Relaxed crystal structures

Li2CeN2 (P-3m1), relaxed in r2SCAN:
{"group": "P-3m1", "cell": {"a": 3.575, "c": 5.44}, "sites": [["Li", "2d", "1/3", "2/3", 0.396], ["Ce", "1a", 0, 0, 0], ["N", "2d", "1/3", "2/3", 0.7726]]}

Li2CeN2 (P-3m1), relaxed in r2SCANh:
{"group": "P-3m1", "cell": {"a": 3.56, "c": 5.429}, "sites": [["Li", "2d", "1/3", "2/3", 0.3962], ["Ce", "1a", 0, 0, 0], ["N", "2d", "1/3", "2/3", 0.7733]]}

Ba3N2 (R-3c), relaxed in r2SCAN:
{"group": "R-3c", "cell": {"a": 7.046, "c": 18.476}, "sites": [["Ba", "18e", 0.298, 0, 0.25], ["N", "12c", 0, 0, 0.3584]]}

Sr3N2 (R-3c), relaxed in r2SCAN:
{"group": "R-3c", "cell": {"a": 6.628, "c": 17.765}, "sites": [["Sr", "18e", 0.2991, 0, 0.25], ["N", "12c", 0, 0, 0.354]]}
